Relaxed structures from a DFT study of Co at the coincidence interface of Cu(111) with N-terminated wurtzite AlN(000-1)

They can include metastable forms and reference structures, such as a clean host or a free molecule. Learned potentials proposed many of the starting structures, and made any amorphous part.

A periodic cell (Al36CoCu88N36, net moment 2 μB), relaxed in r2SCAN with the first 31 atoms held:
161
Lattice="8.849 2.1896 0 -6.3207 6.5687 0 0 0 24.7168" pbc="T T T"
N 1.268 1.197 20.802
N 4.221 1.946 20.802
N 7.165 2.668 20.793
N -0.849 3.388 20.788
N 2.096 4.128 20.802
N 5.052 4.867 20.788
N -2.939 5.585 20.788
N -0.002 6.317 20.793
N 2.95 7.044 20.793
Al 0.83 2.898 21.421
Al 3.788 3.657 21.421
Al -4.21 4.382 21.43
Al 6.73 4.368 21.43
Al -1.256 5.09 21.43
Al 1.677 5.837 21.444
Al -3.354 7.285 21.421
Al -0.411 8.023 21.444
Al 2.526 8.738 21.444
Cu -1.247 3.169 23.728
Cu 5.062 5.321 23.728
Cu -2.551 5.35 23.728
Cu -0.003 0.985 23.821
Cu 6.315 3.136 23.768
Cu 0.018 5.347 23.768
Cu 2.548 5.335 23.821
Cu -5.069 5.356 23.768
Cu -1.281 7.52 23.821
Cu 1.264 7.533 23.75
Cu 2.514 0.971 23.884
Cu 3.793 3.137 23.884
Cu 1.278 3.162 23.884
Cu -3.849 4.583 1.119
Cu -1.314 4.597 1.119
Cu 6.279 4.585 1.121
Cu -0.057 2.405 1.168
Cu 2.48 2.399 1.214
Cu 5.022 2.39 1.19
Cu 7.534 2.391 1.161
Cu 1.217 4.605 1.187
Cu 3.752 4.591 1.177
Cu -5.12 6.77 1.18
Cu -2.577 6.768 1.171
Cu -0.042 6.78 1.165
Cu 2.473 6.782 1.162
Cu -1.368 1.645 3.211
Cu 1.161 1.643 3.231
Cu 3.702 1.64 3.236
Cu 6.229 1.641 3.233
Cu -2.625 3.836 3.187
Cu -0.104 3.837 3.213
Cu 2.433 3.841 3.238
Cu 4.965 3.839 3.224
Cu -3.886 6.019 3.213
Cu -1.356 6.02 3.213
Cu 1.17 6.029 3.232
Cu 3.7 6.031 3.216
Cu 2.43 8.213 3.228
Cu -0.15 0.897 5.286
Cu 2.382 0.892 5.283
Cu -1.408 3.087 5.277
Cu 1.12 3.086 5.282
Cu 3.656 3.081 5.287
Cu 6.181 3.085 5.291
Cu -2.669 5.274 5.274
Cu -0.138 5.277 5.28
Cu 2.393 5.276 5.287
Cu 4.922 5.275 5.281
Cu -1.404 7.462 5.289
Cu 1.124 7.466 5.295
Cu 3.65 7.464 5.284
Cu -0.184 2.329 7.344
Cu 2.337 2.332 7.34
Cu -3.982 4.517 7.331
Cu -1.449 4.534 7.331
Cu 1.071 4.519 7.336
Cu 3.614 4.506 7.336
Cu -5.256 6.705 7.337
Cu -2.726 6.723 7.338
Cu -0.194 6.718 7.349
Cu 2.331 6.695 7.346
Cu 4.876 2.336 7.357
Cu 7.402 2.325 7.361
Cu 6.152 4.517 7.353
Cu 1.058 1.547 9.418
Cu 3.573 1.627 9.421
Cu 6.101 1.599 9.44
Cu -2.755 3.799 9.382
Cu -0.259 3.753 9.405
Cu 2.28 3.788 9.403
Cu 4.873 3.807 9.431
Cu -4.034 5.939 9.386
Cu 0.972 5.94 9.42
Cu 3.564 5.93 9.383
Cu -1.539 5.994 9.401
Cu 2.312 8.078 9.423
Cu -1.452 1.538 9.453
Cu -0.108 0.636 11.442
Cu 2.418 0.73 11.405
Cu -1.687 2.973 11.396
Cu 0.969 2.99 11.417
Cu 3.55 3.216 11.407
Cu -4.079 4.443 11.356
Cu -0.525 5.139 11.428
Cu 2.231 5.349 11.404
Cu -1.498 7.443 11.461
Cu 0.951 7.392 11.475
Co 6.028 3.047 11.573
N 5.96 1.489 13.24
N -2.068 2.183 13.226
N 0.052 0.04 13.306
N 3.854 3.645 13.293
N -4.145 4.398 13.269
N -1.171 5.118 13.289
N 1.758 5.876 13.255
N -3.3 7.307 13.277
N 0.906 2.934 13.358
Al 5.099 4.888 13.827
Al -2.873 5.598 13.82
Al 3.029 7.093 13.824
Al 1.334 1.232 13.888
Al 4.26 1.958 13.894
Al 7.235 2.697 13.903
Al -0.787 3.407 13.874
Al 2.167 4.158 13.873
Al 0.072 6.338 13.876
N 1.314 1.222 15.793
N 4.259 1.949 15.787
N 7.198 2.686 15.788
N -0.81 3.405 15.778
N 2.15 4.153 15.781
N 5.097 4.871 15.753
N -2.898 5.604 15.753
N 0.05 6.342 15.773
N 2.994 7.07 15.753
Al -2.079 2.2 16.383
Al 0.884 2.928 16.374
Al 3.834 3.66 16.375
Al -4.17 4.39 16.351
Al -1.222 5.115 16.365
Al 1.737 5.856 16.376
Al -6.277 6.574 16.377
Al -3.326 7.294 16.382
Al -0.381 8.034 16.394
N -2.091 2.189 18.283
N 0.865 2.918 18.284
N 3.814 3.65 18.284
N -4.19 4.383 18.266
N -1.237 5.108 18.273
N 1.711 5.842 18.281
N -6.3 6.569 18.282
N -3.344 7.297 18.288
N -0.399 8.027 18.289
Al 1.286 1.213 18.887
Al 4.236 1.948 18.892
Al 7.184 2.676 18.888
Al -0.824 3.403 18.879
Al 2.125 4.138 18.888
Al 5.073 4.872 18.881
Al -2.923 5.591 18.878
Al 0.023 6.322 18.887
Al 2.974 7.056 18.884

A periodic cell (Al36CoCu87N36, net moment 2.4 μB), relaxed in r2SCAN with the first 31 atoms held:
160
Lattice="8.849 2.1896 0 -6.3207 6.5687 0 0 0 24.7168" pbc="T T T"
N 1.268 1.197 20.802
N 4.221 1.946 20.802
N 7.165 2.668 20.793
N -0.849 3.388 20.788
N 2.096 4.128 20.802
N 5.052 4.867 20.788
N -2.939 5.585 20.788
N -0.002 6.317 20.793
N 2.95 7.044 20.793
Al 0.83 2.898 21.421
Al 3.788 3.657 21.421
Al -4.21 4.382 21.43
Al 6.73 4.368 21.43
Al -1.256 5.09 21.43
Al 1.677 5.837 21.444
Al -3.354 7.285 21.421
Al -0.411 8.023 21.444
Al 2.526 8.738 21.444
Cu -1.247 3.169 23.728
Cu 5.062 5.321 23.728
Cu -2.551 5.35 23.728
Cu -0.003 0.985 23.821
Cu 6.315 3.136 23.768
Cu 0.018 5.347 23.768
Cu 2.548 5.335 23.821
Cu -5.069 5.356 23.768
Cu -1.281 7.52 23.821
Cu 1.264 7.533 23.75
Cu 2.514 0.971 23.884
Cu 3.793 3.137 23.884
Cu 1.278 3.162 23.884
Cu -3.8 4.605 1.121
Cu -1.266 4.619 1.122
Cu 6.328 4.607 1.121
Cu -0.009 2.426 1.173
Cu 2.529 2.421 1.215
Cu 5.071 2.412 1.188
Cu 7.583 2.413 1.165
Cu 1.265 4.627 1.188
Cu 3.801 4.614 1.175
Cu -5.072 6.792 1.187
Cu -2.529 6.79 1.173
Cu 0.007 6.803 1.165
Cu 2.523 6.804 1.165
Cu -1.274 1.688 3.218
Cu 1.254 1.686 3.236
Cu 3.795 1.683 3.238
Cu 6.322 1.684 3.234
Cu -2.532 3.877 3.19
Cu -0.011 3.879 3.218
Cu 2.527 3.883 3.238
Cu 5.059 3.883 3.221
Cu -3.792 6.06 3.218
Cu -1.263 6.061 3.219
Cu 1.263 6.069 3.234
Cu 3.794 6.073 3.22
Cu 2.522 8.255 3.233
Cu -0.009 0.961 5.29
Cu 2.517 0.956 5.286
Cu 3.795 3.143 5.289
Cu 6.316 3.146 5.292
Cu -1.272 3.152 5.285
Cu 1.261 3.155 5.285
Cu -5.06 5.339 5.291
Cu -2.534 5.333 5.283
Cu -0.002 5.337 5.29
Cu 2.531 5.339 5.293
Cu 5.058 5.338 5.286
Cu -1.267 7.522 5.293
Cu 1.262 7.526 5.296
Cu 0.012 2.423 7.332
Cu 2.521 2.414 7.345
Cu 7.593 2.409 7.349
Cu -1.277 4.619 7.348
Cu 3.793 4.58 7.343
Cu -2.555 6.803 7.335
Cu 5.062 2.41 7.363
Cu -3.808 4.589 7.351
Cu 1.258 4.61 7.358
Cu 6.331 4.597 7.353
Cu -5.069 6.784 7.357
Cu -0.007 6.802 7.352
Cu 2.517 6.779 7.353
Cu 1.288 1.645 9.428
Cu -1.194 1.67 9.39
Cu 3.804 1.725 9.426
Cu 6.365 1.729 9.44
Cu -2.536 3.867 9.426
Cu -0.045 3.892 9.408
Cu 2.484 3.864 9.429
Cu 5.1 3.889 9.436
Cu -3.798 6.011 9.419
Cu 3.747 6.002 9.395
Cu -1.299 6.135 9.385
Cu 1.196 6.065 9.45
Cu 2.545 8.185 9.439
Cu 0.04 0.8 11.426
Cu 2.666 0.822 11.416
Cu -2.262 2.376 11.404
Cu 1.057 3.092 11.414
Cu 3.811 3.3 11.418
Cu -3.948 4.457 11.398
Co -1.303 4.835 11.408
Cu 2.401 5.364 11.432
Cu -1.159 7.621 11.426
Cu 1.265 7.507 11.538
N 8.813 2.197 13.236
N 1.717 5.85 13.233
N -0.424 7.977 13.235
N 0.845 2.919 13.329
N 3.794 3.63 13.321
N -4.204 4.379 13.3
N 6.724 4.371 13.307
N -1.258 5.081 13.287
N -3.381 7.287 13.327
Al 7.126 2.666 13.833
Al 0.02 6.289 13.839
Al 2.97 7.074 13.834
Al 1.253 1.209 13.873
Al 4.214 1.927 13.875
Al -0.845 3.371 13.873
Al 2.113 4.132 13.875
Al 5.044 4.863 13.858
Al -2.947 5.589 13.864
N 1.256 1.204 15.783
N 4.218 1.932 15.783
N 7.151 2.659 15.755
N -0.846 3.391 15.783
N 2.107 4.133 15.783
N 5.049 4.859 15.779
N -2.942 5.587 15.778
N 0.009 6.307 15.754
N 2.949 7.058 15.755
Al 0.842 2.911 16.375
Al 3.794 3.639 16.374
Al 6.733 4.364 16.364
Al -1.259 5.096 16.371
Al 1.693 5.837 16.37
Al 4.634 6.565 16.364
Al -3.373 7.287 16.373
Al -0.42 8.008 16.37
Al 2.516 8.751 16.37
N 0.843 2.908 18.287
N 3.79 3.639 18.287
N 6.737 4.365 18.277
N -1.259 5.098 18.279
N 1.688 5.832 18.28
N 4.634 6.565 18.276
N -3.371 7.29 18.286
N -0.421 8.014 18.279
N 2.523 8.75 18.28
Al 1.263 1.203 18.885
Al 4.216 1.937 18.884
Al 7.16 2.665 18.882
Al -0.847 3.391 18.874
Al 2.104 4.128 18.885
Al 5.054 4.861 18.873
Al -2.945 5.585 18.874
Al 0.002 6.314 18.883
Al 2.95 7.049 18.882

A periodic cell (Al36CoCu88N36, net moment 1.9 μB), relaxed in r2SCAN with the first 31 atoms held:
161
Lattice="8.849 2.1896 0 -6.3207 6.5687 0 0 0 24.7168" pbc="T T T"
N 1.268 1.197 20.802
N 4.221 1.946 20.802
N 7.165 2.668 20.793
N -0.849 3.388 20.788
N 2.096 4.128 20.802
N 5.052 4.867 20.788
N -2.939 5.585 20.788
N -0.002 6.317 20.793
N 2.95 7.044 20.793
Al 0.83 2.898 21.421
Al 3.788 3.657 21.421
Al -4.21 4.382 21.43
Al 6.73 4.368 21.43
Al -1.256 5.09 21.43
Al 1.677 5.837 21.444
Al -3.354 7.285 21.421
Al -0.411 8.023 21.444
Al 2.526 8.738 21.444
Cu -1.247 3.169 23.728
Cu 5.062 5.321 23.728
Cu -2.551 5.35 23.728
Cu -0.003 0.985 23.821
Cu 6.315 3.136 23.768
Cu 0.018 5.347 23.768
Cu 2.548 5.335 23.821
Cu -5.069 5.356 23.768
Cu -1.281 7.52 23.821
Cu 1.264 7.533 23.75
Cu 2.514 0.971 23.884
Cu 3.793 3.137 23.884
Cu 1.278 3.162 23.884
Cu -3.8 4.605 1.121
Cu -1.267 4.618 1.121
Cu 6.327 4.607 1.121
Cu -0.008 2.425 1.171
Cu 2.527 2.42 1.212
Cu 5.07 2.413 1.183
Cu 7.583 2.413 1.159
Cu 1.263 4.626 1.183
Cu 3.799 4.614 1.171
Cu -5.071 6.791 1.182
Cu -2.529 6.791 1.171
Cu 0.006 6.802 1.16
Cu 2.522 6.804 1.16
Cu -1.276 1.687 3.211
Cu 1.256 1.683 3.231
Cu 3.795 1.686 3.232
Cu 6.32 1.686 3.222
Cu -2.532 3.877 3.193
Cu -0.011 3.873 3.214
Cu 2.522 3.883 3.232
Cu 5.052 3.885 3.214
Cu -3.788 6.063 3.214
Cu -1.263 6.061 3.212
Cu 1.26 6.07 3.223
Cu 3.792 6.074 3.212
Cu 2.522 8.255 3.222
Cu -0.009 0.962 5.278
Cu 2.526 0.959 5.286
Cu -1.274 3.146 5.285
Cu 1.259 3.143 5.285
Cu 3.784 3.149 5.285
Cu 6.305 3.151 5.273
Cu -5.053 5.343 5.273
Cu -2.531 5.333 5.284
Cu -0.003 5.326 5.272
Cu 2.53 5.338 5.276
Cu 5.053 5.34 5.284
Cu -1.272 7.521 5.276
Cu 1.259 7.527 5.273
Cu 5.04 2.406 7.33
Cu 7.578 2.427 7.304
Cu 1.266 4.596 7.331
Cu -5.065 6.801 7.331
Cu -0.021 6.783 7.304
Cu 2.535 6.782 7.304
Cu 0.006 2.422 7.353
Cu 2.521 2.412 7.363
Cu -3.806 4.589 7.351
Cu -1.278 4.612 7.351
Cu 3.788 4.584 7.352
Cu 6.327 4.601 7.352
Cu -2.552 6.796 7.352
Cu 6.357 1.684 9.323
Cu 1.232 6.092 9.323
Cu 2.505 8.206 9.324
Cu -1.185 1.673 9.436
Cu 5.124 3.837 9.413
Cu -0.014 3.947 9.412
Cu -3.863 6.013 9.413
Cu 3.741 5.988 9.433
Cu -1.309 6.133 9.431
Cu 1.292 1.655 9.458
Cu 3.791 1.721 9.455
Cu -2.534 3.869 9.451
Cu 2.485 3.852 9.456
Cu 5.32 2.075 11.414
Cu 0.134 2.662 11.419
Cu 3.935 4.365 11.418
Cu -3.935 4.497 11.426
Cu 6.482 4.543 11.428
Cu -1.294 4.781 11.427
Cu 1.426 5.003 11.415
Cu -5.502 6.735 11.415
Cu -2.817 6.791 11.417
Cu 1.252 7.514 11.418
Co 2.526 2.417 11.686
N 5.913 1.475 13.221
N 1.654 5.827 13.219
N 2.545 8.722 13.225
N 2.965 0.75 13.284
N 0.862 2.879 13.285
N 3.757 3.636 13.286
N 6.74 4.373 13.336
N -1.27 5.093 13.335
N 4.64 6.555 13.336
Al 7.187 2.671 13.823
Al -0.019 6.331 13.822
Al 2.942 7.019 13.822
Al 1.259 1.174 13.891
Al 4.243 1.946 13.891
Al -0.839 3.393 13.886
Al 2.082 4.145 13.891
Al 5.053 4.852 13.886
Al -2.951 5.589 13.885
N 1.267 1.198 15.784
N 4.219 1.942 15.784
N 7.174 2.661 15.751
N -0.835 3.393 15.789
N 2.098 4.127 15.784
N 5.05 4.849 15.789
N -2.952 5.593 15.789
N -0.002 6.327 15.751
N 2.939 7.037 15.751
Al 0.842 2.902 16.39
Al 3.787 3.643 16.39
Al 6.744 4.36 16.366
Al -1.259 5.104 16.366
Al 1.675 5.836 16.373
Al 4.627 6.56 16.366
Al -3.365 7.29 16.39
Al -0.41 8.022 16.373
Al 2.526 8.735 16.373
N 0.844 2.905 18.291
N 3.787 3.64 18.291
N 6.739 4.365 18.275
N -1.26 5.099 18.275
N 1.683 5.83 18.279
N 4.633 6.563 18.275
N -3.368 7.293 18.291
N -0.42 8.019 18.279
N 2.528 8.746 18.279
Al 1.264 1.201 18.893
Al 4.219 1.939 18.893
Al 7.164 2.666 18.886
Al -0.847 3.393 18.878
Al 2.101 4.129 18.893
Al 5.056 4.861 18.878
Al -2.945 5.583 18.878
Al -0.001 6.316 18.886
Al 2.949 7.045 18.886

A slab (Al36Cu88N36, net moment 5.9 μB), relaxed in r2SCAN with the first 31 atoms held:
160
Lattice="8.849 2.1896 0 -6.3207 6.5687 0 0 0 35.87" pbc="T T F"
N 1.267 1.196 14.03
N 4.22 1.945 14.03
N 7.164 2.667 14.021
N -0.851 3.387 14.015
N 2.095 4.127 14.03
N 5.051 4.865 14.015
N -2.94 5.584 14.015
N -0.003 6.316 14.021
N 2.949 7.043 14.021
Al 0.829 2.896 14.648
Al 3.787 3.656 14.648
Al -3.355 7.284 14.648
Al -4.211 4.38 14.658
Al 6.729 4.367 14.658
Al -1.257 5.089 14.658
Al 1.676 5.836 14.672
Al -0.412 8.021 14.672
Al 2.525 8.737 14.672
Cu -0.004 0.984 17.049
Cu 6.314 3.134 16.995
Cu -1.249 3.168 16.955
Cu -2.552 5.348 16.955
Cu 0.017 5.346 16.995
Cu 2.547 5.334 17.049
Cu 5.061 5.319 16.955
Cu -5.071 5.355 16.995
Cu -1.282 7.519 17.049
Cu 1.263 7.531 16.977
Cu 2.513 0.97 17.111
Cu 3.792 3.136 17.111
Cu 1.276 3.161 17.111
N 0.842 2.909 6.502
N 4.635 6.559 6.502
N -0.423 8.018 6.501
N 3.791 3.639 6.729
N 6.741 4.369 6.729
N -1.265 5.098 6.729
N 1.685 5.828 6.728
N -3.372 7.288 6.729
N 2.527 8.749 6.728
Al 1.244 1.284 7.069
Al 4.29 1.914 7.069
Al 7.104 2.61 7.066
Al -0.766 3.373 7.067
Al 2.048 4.07 7.069
Al 5.036 4.933 7.067
Al -3.008 5.53 7.067
Al -0.02 6.393 7.066
Al 3.026 7.023 7.066
N 1.265 1.201 9.018
N 4.208 1.938 9.017
N 7.166 2.669 9.015
N -0.848 3.396 9.016
N 2.109 4.129 9.018
N 5.055 4.851 9.016
N -2.946 5.59 9.016
N 0.001 6.31 9.015
N 2.943 7.047 9.015
Al 0.842 2.908 9.585
Al 3.79 3.639 9.596
Al 6.74 4.368 9.592
Al -1.264 5.098 9.592
Al 1.685 5.829 9.594
Al 4.634 6.56 9.58
Al -3.372 7.289 9.596
Al -0.422 8.018 9.583
Al 2.527 8.748 9.594
N 0.842 2.907 11.513
N 3.789 3.64 11.519
N 6.738 4.367 11.512
N -1.262 5.096 11.512
N 1.685 5.829 11.515
N 4.634 6.562 11.505
N -3.37 7.29 11.519
N -0.423 8.017 11.508
N 2.526 8.749 11.515
Al 1.263 1.203 12.104
Al 4.216 1.938 12.104
Al 7.161 2.665 12.099
Al -0.847 3.392 12.094
Al 2.102 4.127 12.104
Al 5.054 4.86 12.094
Al -2.947 5.584 12.094
Al 0 6.315 12.099
Al 2.949 7.046 12.099
Cu -0.009 2.427 19.12
Cu 5.069 2.41 19.133
Cu 7.582 2.413 19.109
Cu -3.802 4.606 19.063
Cu -1.266 4.62 19.063
Cu 1.265 4.628 19.133
Cu 3.799 4.613 19.121
Cu 6.327 4.606 19.063
Cu -5.075 6.794 19.132
Cu -2.532 6.792 19.121
Cu 0.005 6.803 19.11
Cu 2.521 6.805 19.11
Cu 2.527 2.421 19.165
Cu -2.534 3.877 21.125
Cu -1.277 1.683 21.159
Cu 1.252 1.685 21.188
Cu 3.793 1.682 21.189
Cu 6.321 1.682 21.183
Cu -0.01 3.881 21.164
Cu 2.525 3.885 21.189
Cu 5.057 3.879 21.165
Cu -3.799 6.06 21.164
Cu -1.262 6.061 21.16
Cu 1.261 6.073 21.183
Cu 3.788 6.075 21.16
Cu 2.517 8.254 21.183
Cu -0.016 0.955 23.242
Cu 2.516 0.954 23.24
Cu -1.276 3.147 23.21
Cu 3.791 3.145 23.239
Cu 6.314 3.142 23.24
Cu 1.257 3.154 23.239
Cu -5.069 5.339 23.242
Cu -2.533 5.333 23.211
Cu -0.003 5.34 23.242
Cu 2.524 5.346 23.242
Cu 5.051 5.341 23.211
Cu -1.265 7.52 23.242
Cu 1.257 7.526 23.259
Cu -0.011 2.416 25.276
Cu 2.519 2.414 25.297
Cu 5.056 2.406 25.312
Cu 7.577 2.401 25.327
Cu -3.798 4.606 25.273
Cu -1.272 4.598 25.272
Cu 1.257 4.616 25.313
Cu 3.786 4.604 25.277
Cu 6.307 4.604 25.271
Cu -5.077 6.788 25.314
Cu -2.539 6.789 25.28
Cu -0.001 6.8 25.33
Cu 2.507 6.797 25.33
Cu -1.297 1.682 27.309
Cu 1.236 1.686 27.338
Cu 3.789 1.661 27.339
Cu -2.536 3.869 27.328
Cu -0.012 3.858 27.345
Cu 2.535 3.886 27.339
Cu 5.04 3.88 27.345
Cu -1.263 6.037 27.315
Cu 3.797 6.08 27.312
Cu -3.789 6.061 27.351
Cu 6.305 1.712 27.455
Cu 1.231 6.038 27.46
Cu 2.55 8.24 27.458
Cu 2.441 0.943 29.335
Cu -0.143 1.131 29.327
Cu 3.838 3.084 29.335
Cu 1.282 3.223 29.335
Cu -3.82 4.588 29.308
Cu -1.259 4.612 29.308
Cu 6.327 4.574 29.308
Cu 2.736 5.365 29.329
Cu -1.354 7.32 29.328
Cu 1.253 7.526 29.382

A slab (Al36CoCu88N36, net moment 6.8 μB), relaxed in r2SCAN with the first 31 atoms held:
161
Lattice="8.849 2.1896 0 -6.3207 6.5687 0 0 0 35.87" pbc="T T F"
N 1.267 1.196 14.029
N 4.219 1.945 14.029
N 7.164 2.667 14.021
N -0.851 3.387 14.015
N 2.095 4.127 14.029
N 5.051 4.865 14.015
N -2.94 5.584 14.015
N -0.003 6.316 14.021
N 2.949 7.043 14.021
Al 0.829 2.896 14.648
Al 3.787 3.656 14.648
Al -3.355 7.284 14.648
Al -4.211 4.38 14.658
Al 6.729 4.367 14.658
Al -1.257 5.089 14.658
Al 1.676 5.836 14.672
Al -0.412 8.021 14.672
Al 2.525 8.737 14.672
Cu -0.004 0.984 17.049
Cu 6.314 3.134 16.995
Cu -1.249 3.168 16.955
Cu -2.552 5.348 16.955
Cu 0.017 5.346 16.995
Cu 2.546 5.334 17.049
Cu 5.061 5.319 16.955
Cu -5.071 5.355 16.995
Cu -1.282 7.519 17.049
Cu 1.263 7.531 16.978
Cu 2.513 0.97 17.111
Cu 3.792 3.136 17.111
Cu 1.276 3.161 17.111
Co 1.288 7.557 5.479
N 1.645 5.92 6.47
N -0.333 7.975 6.469
N 2.444 8.668 6.454
N 0.83 2.907 6.575
N 6.734 4.358 6.613
N 4.623 6.553 6.617
N -3.374 7.277 6.572
N 3.795 3.643 6.684
N -1.273 5.091 6.782
Al 1.245 1.187 6.937
Al 4.249 1.877 6.971
Al 2.048 4.165 6.971
Al -0.848 3.328 7.063
Al 5.1 4.898 7.066
Al -3.018 5.586 7.062
Al 7.126 2.735 7.174
Al -0.007 6.309 7.228
Al 3.015 7.007 7.174
N 1.242 1.185 8.949
N 4.236 1.937 8.953
N -0.844 3.405 9.029
N 2.107 4.148 8.953
N 5.048 4.85 9.032
N -2.94 5.586 9.029
N 7.164 2.653 9.057
N 0.003 6.319 9.088
N 2.936 7.048 9.058
Al 2.943 0.731 9.528
Al 0.852 2.901 9.528
Al 5.887 1.459 9.632
Al 3.785 3.635 9.557
Al 6.736 4.377 9.585
Al -1.274 5.089 9.621
Al 1.694 5.817 9.632
Al -6.315 6.566 9.618
Al 4.643 6.556 9.585
N 0.848 2.905 11.487
N 3.784 3.635 11.499
N 6.739 4.367 11.513
N -1.263 5.096 11.531
N 1.688 5.823 11.534
N 4.635 6.563 11.514
N -3.371 7.296 11.487
N -0.428 8.02 11.534
N 2.529 8.751 11.529
Al 1.27 1.209 12.094
Al 4.205 1.939 12.101
Al 7.161 2.671 12.104
Al -0.839 3.387 12.084
Al 2.103 4.116 12.101
Al 5.051 4.857 12.082
Al -2.951 5.592 12.085
Al -0.002 6.313 12.107
Al 2.954 7.046 12.104
Cu -0.009 2.426 19.12
Cu 5.068 2.409 19.133
Cu 7.581 2.412 19.109
Cu -3.803 4.605 19.062
Cu -1.267 4.618 19.063
Cu 1.264 4.627 19.133
Cu 3.799 4.612 19.12
Cu 6.326 4.604 19.062
Cu -5.075 6.793 19.132
Cu -2.533 6.79 19.12
Cu 0.005 6.802 19.11
Cu 2.52 6.804 19.109
Cu 2.526 2.42 19.165
Cu -2.535 3.874 21.124
Cu -1.278 1.681 21.159
Cu 1.25 1.683 21.188
Cu 3.792 1.68 21.189
Cu 6.319 1.68 21.183
Cu -0.012 3.879 21.163
Cu 2.523 3.882 21.189
Cu 5.056 3.877 21.165
Cu -3.8 6.058 21.164
Cu -1.264 6.059 21.16
Cu 1.259 6.07 21.183
Cu 3.787 6.072 21.16
Cu 2.516 8.252 21.182
Cu -0.017 0.952 23.241
Cu 2.514 0.951 23.24
Cu -1.278 3.143 23.21
Cu 3.789 3.141 23.238
Cu 6.312 3.139 23.24
Cu 1.255 3.15 23.239
Cu -5.071 5.336 23.242
Cu -2.535 5.33 23.211
Cu -0.005 5.336 23.241
Cu 2.522 5.342 23.242
Cu 5.049 5.338 23.211
Cu -1.268 7.516 23.242
Cu 1.255 7.523 23.257
Cu -0.013 2.412 25.276
Cu 2.516 2.409 25.297
Cu 5.053 2.402 25.312
Cu 7.575 2.397 25.325
Cu -3.801 4.602 25.274
Cu -1.275 4.594 25.273
Cu 1.254 4.611 25.313
Cu 3.784 4.599 25.277
Cu 6.305 4.6 25.271
Cu -5.079 6.783 25.314
Cu -2.543 6.785 25.281
Cu -0.004 6.796 25.329
Cu 2.504 6.793 25.327
Cu -1.297 1.676 27.307
Cu 1.235 1.681 27.338
Cu 3.786 1.657 27.339
Cu -2.539 3.863 27.328
Cu -0.016 3.854 27.347
Cu 2.531 3.88 27.338
Cu 5.038 3.876 27.347
Cu -1.267 6.033 27.314
Cu 3.791 6.074 27.309
Cu -3.792 6.053 27.357
Cu 6.302 1.708 27.452
Cu 1.226 6.034 27.457
Cu 2.547 8.234 27.455
Cu 2.44 0.942 29.337
Cu -0.143 1.121 29.326
Cu 3.833 3.082 29.335
Cu 1.278 3.216 29.336
Cu -3.83 4.561 29.308
Cu -1.271 4.615 29.308
Cu 6.338 4.564 29.307
Cu 2.725 5.36 29.327
Cu -1.354 7.32 29.327
Cu 1.25 7.521 29.38
